Relaxed structures from a DFT study of the aqueous equilibrium [La(HO2)(H2O)7]²⁺ ⇌ [La(HO2)(OH)(H2O)6]⁺ + H⁺; ligand, in any protonation state: peroxide

They can include metastable forms and fragments. Learned potentials proposed many of the starting structures.

A dissolved species with 12 outer waters (37 H, 1 La and 20 O atoms, charge +2, singlet), relaxed in B3LYP-D4 in a continuum of water:
58
pbc="F F F"
La 0.735 -0.509 0.449
O 1.203 -2.88 0.736
O 0.175 -2.957 -0.314
O -1.269 -1.165 2.032
O 1.831 -0.789 -1.889
O 2.138 -0.572 2.672
O -1.294 0.118 -1.112
O -0.204 1.762 1.571
O 2.759 1.13 0.238
H -1.955 -0.478 2.204
H 2.125 0.09 -2.219
H 2.735 1.607 -0.625
H -1.044 1.593 2.051
H -2.054 0.627 -0.745
H 1.577 -1.018 3.353
H 2.756 1.785 0.963
H -1.673 -0.679 -1.551
H 1.272 -1.191 -2.6
H -1.717 -2.01 1.811
H -0.624 -3.284 0.17
H -0.435 2.45 0.901
H 2.244 0.361 2.955
O 4.171 3.061 -4.156
H 4.056 4.021 -4.246
H 4.092 2.722 -5.062
O 2.192 2.223 2.771
H 1.248 2.221 2.479
H 2.283 2.942 3.412
O -3.205 1.847 -0.102
H -4.013 2.062 -0.591
H -2.598 2.618 -0.21
O -1.857 -3.758 1.363
H -1.234 -4.202 1.986
H -2.6 -4.363 1.224
O -2.761 1.049 2.437
H -3.14 1.377 1.585
H -3.364 1.322 3.144
O 0.298 -1.914 4.223
H -0.359 -1.582 3.57
H 0.434 -2.84 3.925
O -2.148 -2.189 -2.319
H -3.002 -2.228 -2.779
H -2.156 -2.935 -1.698
O 2.45 1.866 -2.352
H 1.517 2.112 -2.549
H 3.022 2.31 -3.019
O -1.067 3.533 -0.348
H -0.735 3.23 -1.229
H -0.957 4.495 -0.322
O -0.265 2.203 -2.582
H -0.723 2.336 -3.425
H -0.634 1.369 -2.198
O 0.244 -2.009 -3.747
H 0.087 -1.495 -4.553
H -0.639 -2.094 -3.321
O 0.405 -4.317 2.787
H 0.894 -5.15 2.86
H 0.785 -3.83 1.99

A dissolved species (16 H, 1 La and 10 O atoms, charge +1, singlet), relaxed in B3LYP-D4 in a continuum of water:
27
pbc="F F F"
La 0.174 -0.086 -0.149
O -1.269 -0.277 2.109
O -0.529 0.096 3.315
O -0.716 0.765 -2.609
O 2.694 -0.806 -0.976
O 0.5 -1.499 -2.162
O 1.459 2.185 -0.528
O -2.263 -1.101 -0.575
O -0.015 -2.428 1.218
O -1.504 1.889 0.592
O 1.762 0.032 1.957
H -0.869 0.984 3.523
H -0.311 -0.125 -2.812
H -0.148 1.419 -3.042
H 3.199 -0.129 -1.452
H 2.103 -1.24 -1.655
H 0.113 -2.382 -2.237
H 2.146 2.191 -1.214
H 0.902 2.956 -0.719
H -2.706 -0.705 -1.342
H -2.879 -0.974 0.165
H -0.632 -1.872 1.767
H -0.573 -3.088 0.78
H -1.723 1.247 1.317
H -2.312 1.982 0.065
H 1.069 0.148 2.656
H 2.328 0.816 2.008

A dissolved species (14 H, 1 La and 9 O atoms, charge +1, singlet), relaxed in B3LYP-D4 in a continuum of water:
24
pbc="F F F"
La -0.005 0.347 -0.711
O 1.709 0.249 1.371
O 0.923 -0.191 2.519
O -0.583 -1.815 0.879
O 1.549 2.461 0.021
O -0.62 1.926 -2.34
O 2.329 -1.035 -0.816
O -1.112 1.342 1.493
O -0.267 -1.531 -2.551
O -2.604 -0.169 -0.891
H 1.04 3.22 0.342
H 0.187 -2.376 -2.401
H -0.179 -2.647 0.587
H 2.225 -1.995 -0.903
H -2.972 -0.697 -0.165
H -0.548 0.916 2.175
H 1.568 -0.217 3.245
H -0.279 2.825 -2.435
H -1.181 -1.769 -2.772
H -0.055 -1.53 1.656
H -3.178 0.611 -0.951
H -2.013 1.031 1.672
H 2.343 -0.847 0.159
H 1.723 1.891 0.817

A dissolved species (12 H, 1 La and 8 O atoms, charge +1, singlet), relaxed in B3LYP-D4 in a continuum of water:
21
pbc="F F F"
La 0.185 -0.801 0.332
O 1.295 1.176 1.497
O 0.428 2.35 1.38
O 2.639 0.024 -0.442
O 0.692 -2.576 1.691
O 0.482 -1.616 -2.163
O -0.459 1.459 -1.078
O -1.575 0.53 1.801
O -2.191 -1.606 -0.546
H 0.869 3.014 1.936
H 2.432 0.773 0.174
H 2.685 0.414 -1.328
H 0.901 -3.331 2.251
H 1.072 -1.11 -2.744
H -0.33 -1.751 -2.677
H 0.077 1.63 -1.867
H -0.159 2.114 -0.413
H -1.123 1.403 1.832
H -2.435 0.696 1.385
H -2.852 -1.792 0.139
H -2.632 -1 -1.162

A dissolved species (8 H, 1 La and 6 O atoms, charge +1, singlet), relaxed in B3LYP-D4 in a continuum of water:
15
pbc="F F F"
La -0.131 0.066 0.522
O 1.979 -0.674 1.869
O 0.918 -1.697 1.787
O -1.556 1.241 1.934
O -0.337 0.045 -2.103
O 1.443 2.084 -0.129
O -1.844 -1.904 0.138
H 2.676 -1.017 1.283
H -2.169 1.943 1.674
H -0.547 -0.795 -2.543
H 0.377 0.439 -2.63
H 1.071 2.791 -0.68
H 2.31 1.889 -0.517
H -1.514 -2.712 -0.286
H -2.676 -1.7 -0.319

A dissolved species (16 H, 1 La and 10 O atoms, charge +1, singlet), relaxed in B3LYP-D4 in a continuum of water:
27
pbc="F F F"
La 0.033 -0.023 0.082
O 0.838 -0.651 -2.228
O 0.148 0.23 -3.185
O -1.936 1.882 0.583
O 1.512 -2.128 0.798
O -1.355 -2.339 0.065
O 2.762 0.244 -0.693
O -1.868 0.353 -1.519
O 1.171 1.539 1.921
O -0.916 -0.648 2.527
O 0.604 2.229 -1.302
H -0.761 0.286 -2.749
H -2.558 1.594 1.269
H -2.226 1.42 -0.258
H 1.088 -2.776 1.382
H 2.369 -1.937 1.21
H -1.034 -2.937 -0.629
H -2.296 -2.214 -0.135
H 2.28 -0.072 -1.508
H 3.328 -0.495 -0.426
H -2.497 -0.38 -1.586
H 0.557 2.114 2.405
H 1.858 2.135 1.581
H -1.21 -1.571 2.579
H -0.294 -0.54 3.264
H -0.126 2.865 -1.256
H 0.529 1.82 -2.194

A dissolved species (12 H, 1 La and 8 O atoms, charge +1, singlet), relaxed in B3LYP-D4 in a continuum of water:
21
pbc="F F F"
La -0.148 0.218 -0.036
O 1.053 2.311 0.071
O 0.835 2.118 1.517
O 2.258 -0.753 0.736
O -0.059 -2.289 -0.96
O 1.222 0.25 -2.319
O -0.725 -1.141 2.165
O -2.121 0.544 -1.384
O -2.387 1.433 1.048
H -2.324 2.399 1.098
H -2.6 -0.116 -1.903
H 3.017 -0.193 0.51
H -1.217 -0.64 2.836
H -0.865 -2.815 -0.829
H 0.704 0.03 -3.109
H 0.024 -1.533 2.641
H 0.148 -2.379 -1.904
H 1.641 1.102 -2.523
H -2.655 1.226 0.11
H 1.714 1.858 1.846
H 2.485 -1.631 0.389

A dissolved species (10 H, 1 La and 7 O atoms, charge +1, singlet), relaxed in B3LYP-D4 in a continuum of water:
18
pbc="F F F"
La 0.331 0.015 0.064
O -2.66 0.817 1.381
O -1.715 1.316 0.379
O 1.901 -0.084 -2.072
O 0.174 -2.435 -0.924
O 0.694 2.47 -0.911
O 1.832 0.18 1.831
O -1.241 -1.437 1.649
H -2.563 1.454 2.11
H 2.092 -0.961 -2.441
H 1.687 0.473 -2.837
H 0.253 -2.555 -1.884
H -0.596 -2.963 -0.66
H 1.093 2.555 -1.791
H -0.096 3.034 -0.932
H 1.605 0.476 2.724
H -0.877 -1.63 2.526
H -1.917 -0.726 1.787

A dissolved species (16 H, 1 La and 10 O atoms, charge +1, singlet), relaxed in B3LYP-D4 in a continuum of water:
27
pbc="F F F"
La -0.032 0.1 -0.069
O 0.701 -3.114 -1.062
O 1.076 -2.363 0.151
O -1.57 -1.835 -1.091
O 1.026 -0.86 -2.303
O -0.29 2.271 1.65
O 2.436 1.071 -0.314
O -1.289 -1.177 2.044
O 0.967 0.071 2.202
O -0.101 2.213 -1.678
O -2.532 0.975 -0.228
H 0.661 -2.869 0.869
H -0.819 -2.513 -1.151
H -2.197 -2.189 -0.443
H 1.009 -1.831 -2.008
H 1.959 -0.63 -2.426
H 0.342 1.667 2.13
H 0.233 3.04 1.377
H 2.63 1.592 -1.109
H 2.709 1.632 0.429
H -0.446 -0.841 2.458
H -2.007 -0.682 2.467
H 1.889 -0.187 2.338
H -0.946 2.335 -2.139
H 0.574 2.25 -2.374
H -2.779 1.603 0.469
H -3.201 0.273 -0.187

A dissolved species (14 H, 1 La and 9 O atoms, charge +1, singlet), relaxed in B3LYP-D4 in a continuum of water:
24
pbc="F F F"
La 0.086 -0.091 0.066
O 2.427 0.956 0.801
O 1.287 1.863 1.025
O 0.401 -0.608 2.67
O 1.703 -0.745 -2.11
O -1.627 -0.13 -1.969
O -1.963 -1.669 0.713
O 0.317 2.25 -1.438
O -1.842 1.435 1.16
O 1.232 -2.235 -0.045
H 2.894 1.353 0.044
H 0.258 0.165 3.238
H -0.167 -1.302 3.04
H 1.217 -1.043 -2.893
H 1.727 -1.531 -1.485
H -1.297 0.234 -2.805
H -1.995 -0.998 -2.197
H -1.702 -2.588 0.885
H -2.478 -1.404 1.492
H 0.968 2.197 -2.155
H 0.834 2.476 -0.626
H -1.561 2.339 1.371
H -2.646 1.54 0.629
H 1.927 -2.465 0.588

A dissolved species (14 H, 1 La and 9 O atoms, charge +1, singlet), relaxed in B3LYP-D4 in a continuum of water:
24
pbc="F F F"
La 0.182 -0.127 0.123
O 2.296 -0.451 1.249
O 1.833 -1.743 0.644
O 0.607 2.232 1.302
O -0.316 1.869 -1.658
O -0.68 -0.432 2.642
O 2.753 0.827 -0.944
O 0.315 -1.131 -2.358
O -1.265 -2.376 0.188
O -2.467 0.444 0.156
H -0.761 -3.202 0.127
H -2.938 0.202 0.969
H -1.167 -1.261 2.773
H -0.871 1.622 -2.414
H -0.176 -0.624 -3.024
H 2.825 0.327 -0.064
H -0.159 2.82 1.39
H 0.509 2.192 -2.052
H 0.062 -0.479 3.267
H 0.999 2.196 2.188
H -1.977 -2.465 -0.465
H 3.088 0.217 -1.617
H -2.677 1.381 0.018
H -0.016 -2.039 -2.439

A dissolved species (16 H, 1 La and 10 O atoms, charge +1, singlet), relaxed in B3LYP-D4 in a continuum of water:
27
pbc="F F F"
La -0.169 -0.089 -0.389
O 1.787 1.445 0.576
O 1.753 1.347 2.033
O -0.24 -2.76 -0.995
O -2.067 -1.504 0.375
O -0.971 1.275 1.774
O 0.974 -1.275 1.695
O -0.141 -0.025 -3.038
O -0.103 2.591 -0.862
O -2.738 0.558 -1.07
O 2.44 -0.55 -0.998
H 2.476 1.929 2.322
H 0.392 -3.294 -0.491
H -1.035 -2.644 -0.402
H -2.242 -1.621 1.319
H -0.097 1.455 2.183
H -1.449 0.729 2.416
H 0.345 -1.628 2.343
H 1.398 -0.506 2.131
H -1.012 -0.005 -3.465
H 0.342 -0.743 -3.478
H 0.233 2.851 -1.733
H 0.694 2.549 -0.27
H -2.864 -0.212 -0.449
H -3.077 1.337 -0.603
H 2.799 -1.365 -0.616
H 2.575 0.154 -0.309

A dissolved species (14 H, 1 La and 9 O atoms, charge +1, singlet), relaxed in B3LYP-D4 in a continuum of water:
24
pbc="F F F"
La -0.56 -0.273 -0.167
O 2.348 0.147 1.531
O 2.035 -0.556 0.289
O -2.595 0.651 0.69
O -1.596 -1.829 -2.018
O 0.532 -2.734 0.172
O -0.104 -0.682 2.435
O 0.463 2.026 0.76
O 1.264 0.627 -1.932
O -2.007 1.493 -1.721
H 1.318 1.589 -2.041
H -2.694 1.113 1.533
H 0.843 -0.42 2.467
H -0.052 2.415 1.484
H -1.065 -2.56 -2.37
H 1.359 -2.207 0.323
H -2.482 1.505 -0.847
H 3.294 -0.032 1.664
H 1.905 0.398 -1.21
H 1.278 1.678 1.18
H 0.687 -3.243 -0.638
H -2.009 -1.414 -2.792
H -1.598 2.367 -1.812
H -0.563 -0.059 3.019

A dissolved species (16 H, 1 La and 10 O atoms, charge +1, singlet), relaxed in B3LYP-D4 in a continuum of water:
27
pbc="F F F"
La -0.155 -0.19 -0.115
O 0.906 -0.011 2.219
O 2.286 0.466 2.09
O -1.477 -1.679 1.644
O 1.569 1.872 -0.122
O -1.165 1.497 -1.679
O 0.735 0.071 -2.711
O 2.32 -1.194 -0.108
O -1.109 1.591 1.734
O -0.574 -2.518 -1.307
O -2.866 -0.149 -0.647
H 1.131 2.732 -0.025
H 0.166 -2.878 -1.821
H 0.01 0.758 -2.633
H -1.129 -1.614 2.547
H 2.686 -0.71 0.664
H -2.505 0.61 -1.192
H -0.907 2.508 1.493
H 2.605 0.491 3.007
H -1.097 2.443 -1.491
H -0.852 -3.24 -0.722
H -2.419 -1.458 1.718
H -3.164 -0.816 -1.284
H -0.298 1.25 2.199
H 0.404 -0.594 -3.332
H 2.877 -0.943 -0.861
H 2.021 1.708 0.734

A dissolved species (16 H, 1 La and 10 O atoms, charge +1, singlet), relaxed in B3LYP-D4 in a continuum of water:
27
pbc="F F F"
La -0.264 -0.181 -0.213
O 1.715 1.423 0.624
O 1.786 1.336 2.08
O 0.102 -2.68 -1.055
O -2.097 -1.429 0.783
O -0.96 1.206 1.982
O 1.096 -1.315 1.807
O -0.379 -0.073 -2.867
O -0.265 2.511 -0.708
O -2.882 0.434 -0.838
O 2.315 -0.44 -1.105
H 2.519 1.93 2.312
H 0.494 -2.781 -1.937
H -0.711 -3.209 -1.078
H -2.181 -2.375 0.602
H -0.069 1.419 2.333
H -1.374 0.643 2.654
H 0.513 -1.662 2.5
H 1.511 -0.513 2.192
H 0.468 0.096 -3.309
H -0.995 0.573 -3.248
H 0.03 2.755 -1.598
H 0.56 2.473 -0.154
H -3.229 1.21 -0.372
H -2.937 -0.326 -0.187
H 2.761 -1.251 -0.817
H 2.476 0.227 -0.384
